Relaxed point defects in HfC (Fm-3m)

Each is one defect in a periodic cell, named by the atoms that it adds and removes. Nearby atoms may have rearranged, and its site needn't be the most stable one. Unless it was free, the lattice is the bulk crystal's, which may come from another functional.

Mg in place of one Hf atom (C27Hf26Mg), relaxed in r2SCAN:
54
Lattice="6.9609 0 -6.9609 -6.9609 -6.9609 0 0 6.9609 -6.9609" pbc="T T T"
Hf -2.301 0.003 -11.614
Hf 0.005 2.309 -11.614
C 2.322 2.32 -11.603
C 4.648 4.646 -11.603
C 0.005 0.003 -11.545
Hf -2.315 -2.317 -9.278
C 0.005 -2.318 -9.28
Hf 2.324 -2.317 -9.278
Hf -4.65 0.003 -9.265
C -2.316 0.003 -9.28
Hf 0.005 0.003 -9.287
C 2.325 0.003 -9.28
Hf -2.315 2.322 -9.278
C 0.005 2.323 -9.28
Hf 2.324 2.322 -9.279
C 4.648 2.32 -9.276
C 2.322 4.646 -9.276
Hf 0.005 4.657 -9.265
Hf -2.301 -4.652 -6.959
C 0.005 -4.583 -6.959
Hf -4.65 -2.303 -6.959
C -2.316 -2.318 -6.959
Hf 0.005 -2.325 -6.959
C 2.325 -2.318 -6.959
Mg -6.956 0.003 -6.959
C -4.581 0.003 -6.959
Hf -2.323 0.003 -6.959
C 0.005 0.003 -6.959
Hf 2.332 0.003 -6.959
C 4.59 0.003 -6.959
Hf -4.65 2.309 -6.959
C -2.316 2.323 -6.959
Hf 0.005 2.33 -6.959
C 2.325 2.323 -6.959
C 0.005 4.588 -6.959
Hf -2.301 4.658 -6.959
Hf -6.956 -2.303 -4.653
Hf -4.65 0.003 -4.653
Hf -4.637 -4.639 -4.64
C -2.313 -4.641 -4.642
C -4.639 -2.315 -4.642
Hf -2.315 -2.317 -4.64
C 0.005 -2.318 -4.639
Hf 2.324 -2.317 -4.64
C -2.316 0.003 -4.639
Hf 0.005 0.003 -4.632
C 2.325 0.003 -4.639
Hf -2.315 2.322 -4.64
C 0.005 2.323 -4.639
C 0.005 0.003 -2.374
Hf -6.956 -4.652 -2.304
C -4.639 -4.641 -2.316
C -2.312 -2.315 -2.315
Hf -2.301 0.003 -2.304
